Relaxed crystal structures

TiPO4 (I41/amd), relaxed in r2SCAN:
{"group": "I4_1/amd", "origin": 2, "cell": {"a": 6.549, "c": 5.677}, "sites": [["Ti", "4a", 0, 0.75, 0.125], ["P", "4b", 0, 0.25, 0.375], ["O", "16h", 0, 0.0714, 0.1999]]}

MoSiO4 (C2/m), relaxed in r2SCAN:
{"group": "C2/m", "cell": {"a": 8.586, "b": 6.399, "c": 5.96, "beta": 129.68}, "sites": [["Mo", "4i", 0.2259, 0, 0.0691], ["Si", "4i", 0.2654, 0, 0.6321], ["O", "4i", 0.0993, 0, 0.2736], ["O", "4i", 0.4758, 0, 0.7022], ["O", "8j", 0.2284, 0.1868, 0.7854]]}

MoSiO4 (I41/amd), no spin, relaxed in r2SCAN:
{"group": "I4_1/amd", "origin": 2, "cell": {"a": 6.52, "c": 5.835}, "sites": [["Mo", "4a", 0, 0.75, 0.125], ["Si", "4b", 0, 0.25, 0.375], ["O", "16h", 0, 0.069, 0.1846]]}

ZrPO4 (I41/amd), relaxed in r2SCAN:
{"group": "I4_1/amd", "origin": 2, "cell": {"a": 6.836, "c": 5.888}, "sites": [["Zr", "4a", 0, 0.75, 0.125], ["P", "4b", 0, 0.25, 0.375], ["O", "16h", 0, 0.0767, 0.2083]]}
